Relaxed crystal structures

Y3InZrN4 (P4/nmm), relaxed in r2SCAN:
{"group": "P4/nmm", "origin": 2, "cell": {"a": 3.385, "c": 24.645}, "sites": [["In", "2c", 0.25, 0.25, 0.443], ["N", "2c", 0.25, 0.25, 0.3432], ["Y", "2c", 0.25, 0.25, 0.2496], ["N", "2c", 0.25, 0.25, 0.151], ["Y", "2c", 0.25, 0.25, 0.0497], ["N", "2c", 0.25, 0.25, 0.9493], ["Y", "2c", 0.25, 0.25, 0.8512], ["N", "2c", 0.25, 0.25, 0.7441], ["Zr", "2c", 0.25, 0.25, 0.6561]]}

YZr4Bi (Cmcm), relaxed in r2SCAN:
{"group": "Cmcm", "cell": {"a": 4.446, "b": 30.692, "c": 4.432}, "sites": [["Zr", "4c", 0, 0.0368, 0.25], ["Zr", "4c", 0, 0.462, 0.25], ["Zr", "4c", 0, 0.6114, 0.25], ["Zr", "4c", 0, 0.8884, 0.25], ["Y", "4c", 0, 0.209, 0.25], ["Bi", "4c", 0, 0.3123, 0.25]]}

YHf4Bi (Cmcm), relaxed in r2SCAN:
{"group": "Cmcm", "cell": {"a": 4.408, "b": 30.389, "c": 4.408}, "sites": [["Hf", "4c", 0, 0.0375, 0.25], ["Hf", "4c", 0, 0.4613, 0.25], ["Hf", "4c", 0, 0.6099, 0.25], ["Hf", "4c", 0, 0.8899, 0.25], ["Y", "4c", 0, 0.2089, 0.25], ["Bi", "4c", 0, 0.3136, 0.25]]}

YScZr3Te (Cmcm), relaxed in r2SCAN:
{"group": "Cmcm", "cell": {"a": 4.388, "b": 30.747, "c": 4.357}, "sites": [["Zr", "4c", 0, 0.038, 0.25], ["Zr", "4c", 0, 0.4616, 0.25], ["Sc", "4c", 0, 0.6149, 0.25], ["Zr", "4c", 0, 0.888, 0.25], ["Y", "4c", 0, 0.212, 0.25], ["Te", "4c", 0, 0.3137, 0.25]]}

YScGe3S (Cmcm), relaxed in r2SCAN:
{"group": "Cmcm", "cell": {"a": 3.814, "b": 32.597, "c": 3.797}, "sites": [["Sc", "4c", 0, 0.4513, 0.25], ["Y", "4c", 0, 0.1957, 0.25], ["Ge", "4c", 0, 0.0255, 0.25], ["Ge", "4c", 0, 0.6169, 0.25], ["Ge", "4c", 0, 0.8832, 0.25], ["S", "4c", 0, 0.2838, 0.25]]}
